Relaxed structures: P42/mnm IrO2(110) on Fm-3m SrO(100)

5 cells of IrO2(110) on 8 of SrO(100), with [1-11] along [011]; the film is strained by +3.1% and +3.0% in the plane and −1.1% along its normal. The learned potential PET-MAD placed the film on the substrate, for up to three pairs of terminations. DFT then relaxed up to 6 Å on each side of the interface, with the rest of the substrate held and the rest of the film rigid, and the same atoms of each slab alone.

The strained slab of P42/mnm IrO2(110) alone (40 Ir and 80 O atoms), relaxed in r2SCAN+rVV10:
120
Lattice="7.2816 0 0 0 14.5632 0 0 0 25.6" pbc="T T F"
O 6.324 1.534 6.965
O 0.498 4.446 6.965
O 1.954 7.359 6.965
O 3.411 10.271 6.965
O 4.867 13.184 6.965
Ir 5.597 0.076 8.099
O 3.789 0.984 8.077
O 1.58 2.081 8.076
Ir 7.053 2.989 8.099
O 5.245 3.897 8.076
O 3.037 4.994 8.077
Ir 1.228 5.902 8.099
O 6.701 6.81 8.077
O 4.493 7.906 8.077
Ir 2.685 8.814 8.099
O 0.876 9.722 8.077
O 5.949 10.819 8.077
Ir 4.141 11.727 8.099
O 2.332 12.635 8.077
O 0.124 13.731 8.077
Ir 1.956 0.076 8.176
Ir 3.413 2.989 8.176
Ir 4.869 5.901 8.176
Ir 6.325 8.815 8.176
Ir 0.5 11.726 8.176
O 6.327 1.532 9.298
O 0.501 4.445 9.298
O 1.957 7.357 9.298
O 3.414 10.27 9.298
O 4.87 13.183 9.298
O 1.958 0.075 10.074
O 3.414 2.987 10.074
O 4.87 5.9 10.074
O 6.327 8.813 10.074
O 0.501 11.725 10.074
O 4.496 0.624 11.233
Ir 2.687 1.53 11.243
Ir 6.329 1.531 11.232
O 0.88 2.438 11.232
O 5.952 3.536 11.233
Ir 0.503 4.444 11.232
Ir 4.144 4.443 11.243
O 2.336 5.35 11.232
O 0.127 6.449 11.233
Ir 1.96 7.356 11.232
Ir 5.6 7.355 11.243
O 3.792 8.263 11.232
O 1.583 9.361 11.233
Ir 3.416 10.269 11.232
Ir 7.057 10.268 11.243
O 5.249 11.176 11.232
O 3.039 12.274 11.233
Ir 1.231 13.181 11.243
Ir 4.872 13.182 11.232
O 6.705 14.088 11.232
O 1.961 0.073 12.416
O 3.417 2.985 12.416
O 4.874 5.898 12.416
O 6.33 8.811 12.416
O 0.505 11.723 12.416
O 6.33 1.531 13.183
O 0.504 4.444 13.183
O 1.961 7.357 13.183
O 3.417 10.269 13.183
O 4.873 13.182 13.183
Ir 1.96 0.077 14.375
Ir 5.6 0.075 14.373
O 3.796 0.977 14.378
O 1.578 2.086 14.377
Ir 3.416 2.989 14.375
Ir 7.056 2.987 14.373
O 5.252 3.889 14.378
O 3.035 4.999 14.377
Ir 1.231 5.9 14.373
Ir 4.872 5.902 14.375
O 6.709 6.802 14.378
O 4.491 7.912 14.377
Ir 2.687 8.813 14.373
Ir 6.329 8.815 14.375
O 0.883 9.714 14.378
O 5.947 10.824 14.377
Ir 0.504 11.727 14.375
Ir 4.143 11.725 14.373
O 2.34 12.627 14.378
O 0.122 13.737 14.377
O 6.325 1.533 15.543
O 0.5 4.445 15.543
O 1.957 7.358 15.543
O 3.413 10.271 15.543
O 4.869 13.183 15.543
O 1.955 0.079 16.311
O 3.412 2.992 16.311
O 4.868 5.904 16.311
O 6.324 8.817 16.311
O 0.499 11.73 16.311
Ir 6.319 1.538 17.45
Ir 0.494 4.45 17.45
Ir 1.95 7.363 17.45
Ir 3.406 10.276 17.45
Ir 4.862 13.188 17.45
Ir 2.679 1.538 17.539
Ir 4.135 4.451 17.539
Ir 5.592 7.364 17.539
Ir 7.048 10.276 17.539
Ir 1.223 13.189 17.539
O 4.488 0.631 17.582
O 0.865 2.444 17.573
O 5.945 3.544 17.582
O 2.322 5.356 17.573
O 0.12 6.457 17.582
O 3.778 8.269 17.573
O 1.576 9.369 17.582
O 5.234 11.181 17.573
O 3.032 12.282 17.582
O 6.691 14.094 17.573
O 1.937 0.088 18.65
O 3.394 3.001 18.65
O 4.85 5.913 18.65
O 6.306 8.826 18.65
O 0.481 11.739 18.65
